Relaxed crystal structures

CoMn3O4 (Amm2), relaxed in r2SCAN+U:
{"group": "Amm2", "cell": {"a": 3.318, "b": 8.134, "c": 8.052}, "sites": [["Co", "2a", 0, 0, 0.82], ["Mn", "2a", 0, 0, 0.1764], ["Mn", "4e", 0.5, 0.3202, 0.0012], ["O", "4d", 0, 0.1789, 0.9924], ["O", "2b", 0.5, 0, 0.6867], ["O", "2b", 0.5, 0, 0.3183]]}

Co2MnO3 (Imm2), relaxed in r2SCAN+U:
{"group": "Imm2", "cell": {"a": 3.291, "b": 9.768, "c": 4.581}, "sites": [["Mn", "2a", 0, 0, 0], ["Co", "4d", 0, 0.3329, 0.0037], ["O", "2b", 0, 0.5, 0.763], ["O", "4d", 0, 0.1698, 0.7483]]}

Co4MnO5 (Imm2), relaxed in r2SCAN+U:
{"group": "Imm2", "cell": {"a": 3.233, "b": 16.211, "c": 4.624}, "sites": [["Mn", "2a", 0, 0, 0], ["Co", "4d", 0, 0.2014, 0.0003], ["Co", "4d", 0, 0.3978, 0.0021], ["O", "2b", 0, 0.5, 0.766], ["O", "4d", 0, 0.1031, 0.7482], ["O", "4d", 0, 0.2998, 0.7474]]}

Co2MnO3 (Cmc21), relaxed in r2SCAN+U:
{"group": "Cmc2_1", "cell": {"a": 3.267, "b": 17.142, "c": 5.305}, "sites": [["Mn", "4a", 0, 0.1125, 0], ["Co", "4a", 0, 0.4443, 0.0013], ["Co", "4a", 0, 0.7786, -0.0027], ["O", "4a", 0, 0.111, 0.3872], ["O", "4a", 0, 0.4471, 0.3751], ["O", "4a", 0, 0.7745, 0.3725]]}

Co3MnO4 (Pmn21), relaxed in r2SCAN+U:
{"group": "Pmn2_1", "cell": {"a": 3.277, "b": 12.991, "c": 4.576}, "sites": [["Mn", "2a", 0, 0.8115, 0], ["Co", "2a", 0, 0.0625, 0.0042], ["Co", "2a", 0, 0.3145, 0.0033], ["Co", "2a", 0, 0.56, 0.0012], ["O", "2a", 0, 0.1884, 0.7645], ["O", "2a", 0, 0.4375, 0.7491], ["O", "2a", 0, 0.6836, 0.75], ["O", "2a", 0, 0.9396, 0.75]]}
